Relaxed surfaces of Ga2PAs (P-4m2)

Miller indices refer to the conventional cell with roughly a = 3.9 Å, c = 11.1 Å. A slab's termination, or an adsorbate's site, needn't be the most stable one. Unless it was free, the lattice is the bulk crystal's, which may come from another functional.

A (100) slab (6 As, 12 Ga and 6 P atoms), relaxed in r2SCAN with the first 8 atoms held:
24
Lattice="3.9293 0 0 0 11.1155 0 0 0 23.7632" pbc="T T F"
Ga 0 0 10.899
P 1.965 4.216 10.899
Ga 0 5.558 10.899
As 1.965 9.679 10.899
As 0 1.437 12.864
Ga 1.965 2.876 12.864
P 0 6.899 12.864
Ga 1.965 8.239 12.864
As 1.965 9.504 6.687
P 1.965 4.098 6.848
Ga 0 5.205 7.444
Ga 0 10.717 7.352
As 0 1.442 8.914
Ga 1.965 2.892 8.893
Ga 1.965 8.298 8.851
P 0 6.958 8.969
P 1.965 4.236 14.794
As 1.965 9.725 14.849
Ga 0 0.062 14.928
Ga 0 5.574 14.859
Ga 1.965 2.496 16.341
Ga 1.965 7.872 16.386
P 0 6.737 16.926
As 0 1.316 17.065

A (114) slab (12 As, 24 Ga and 12 P atoms), relaxed in r2SCAN:
48
Lattice="5.5569 0 0 0 15.7184 0 0 0 23.9016" pbc="T T F"
As 1.479 5.885 6.671
As 1.469 9.922 6.772
P 1.434 1.869 6.873
P 1.423 13.758 6.971
Ga 0.358 3.864 7.4
Ga 0.313 7.888 7.386
Ga 0.243 11.848 7.546
Ga 0.288 15.688 7.556
Ga 2.67 5.912 8.835
Ga 2.702 1.882 8.879
Ga 2.644 9.906 8.949
As 4.072 3.908 8.951
As 4.066 7.911 8.988
Ga 2.676 13.737 8.989
P 4.056 11.81 9.094
P 4.065 15.667 9.058
As 1.322 1.936 10.922
As 1.316 5.935 10.901
P 1.303 9.857 10.944
Ga 5.469 3.934 10.975
Ga 5.461 7.931 11.015
Ga 5.467 11.787 11.034
P 1.308 13.716 10.962
Ga 5.477 15.65 10.997
Ga 2.691 1.964 12.926
Ga 2.699 5.967 12.904
P 4.086 7.901 12.939
Ga 2.689 9.83 12.868
Ga 2.683 13.686 12.887
As 4.1 3.963 12.98
P 4.081 11.76 12.957
As 4.094 15.682 13
P 1.287 5.949 14.844
P 1.278 9.807 14.808
Ga 5.454 7.88 14.913
As 1.287 13.706 14.914
As 1.294 1.991 14.951
Ga 5.481 4.017 15.022
Ga 5.423 11.711 14.952
Ga 5.448 15.705 15.067
Ga 3.066 5.929 16.346
Ga 3.021 9.769 16.355
Ga 3.137 2.035 16.501
Ga 3.092 13.729 16.515
P 4.202 7.859 16.931
P 4.213 4.03 17.028
As 4.247 11.695 17.13
As 4.258 0.013 17.231

A (001) slab (4 As, 8 Ga and 4 P atoms), relaxed in r2SCAN:
16
Lattice="5.5569 0 0 0 5.5569 0 0 0 25.0555" pbc="T T F"
Ga 0 0 8.119
As 3.952 1.605 8.291
As 1.605 3.952 8.291
Ga 2.778 0 9.83
Ga 0 2.778 9.83
P 1.384 1.384 11.187
P 4.173 4.173 11.187
Ga 0 0 12.537
Ga 2.778 2.778 12.518
P 4.162 1.394 13.869
P 1.394 4.162 13.869
Ga 2.778 0 15.226
Ga 0 2.778 15.226
As 1.174 1.174 16.765
As 4.383 4.383 16.765
Ga 2.778 2.778 16.936

A (201) slab (12 As, 24 Ga and 12 P atoms), relaxed in r2SCAN with the first 18 atoms held:
48
Lattice="3.9293 0 0 0 22.5756 0 0 0 25.3144" pbc="T T F"
Ga 0 15.735 10.606
P 0 5.768 10.839
Ga 1.965 7.088 11.073
As 1.965 19.793 11.323
Ga 0 21.208 11.573
As 0 11.335 11.823
Ga 1.965 12.752 12.074
P 1.965 2.784 12.307
Ga 0 4.105 12.54
P 0 16.714 12.774
Ga 1.965 18.034 13.007
As 1.965 8.163 13.258
Ga 0 9.578 13.508
As 0 22.281 13.758
Ga 1.965 1.123 14.008
P 1.965 13.73 14.242
Ga 0 15.051 14.475
P 0 5.084 14.709
P 0 6.263 6.882
As 1.965 20.263 7.261
Ga 1.965 7.246 7.577
As 0 11.974 7.686
Ga 0 21.321 8.111
P 1.965 3.354 8.33
Ga 0 4.61 8.637
Ga 1.965 12.998 8.612
P 0 17.241 8.859
Ga 1.965 18.521 9.047
As 1.965 8.888 9.382
Ga 0 10.319 9.525
As 0 0.392 9.91
Ga 1.965 1.836 10.037
P 1.965 14.42 10.463
Ga 1.965 6.453 15.036
As 1.965 19.208 15.231
Ga 0 20.63 15.561
As 0 10.642 15.737
Ga 1.965 12.062 15.962
Ga 0 3.279 16.059
P 1.965 2.077 16.318
Ga 1.965 17.292 16.592
P 0 16.059 16.742
Ga 0 8.563 16.959
As 1.965 7.244 17.392
Ga 1.965 0.069 17.497
Ga 0 14.019 17.888
As 0 21.368 17.952
P 1.965 12.858 18.238
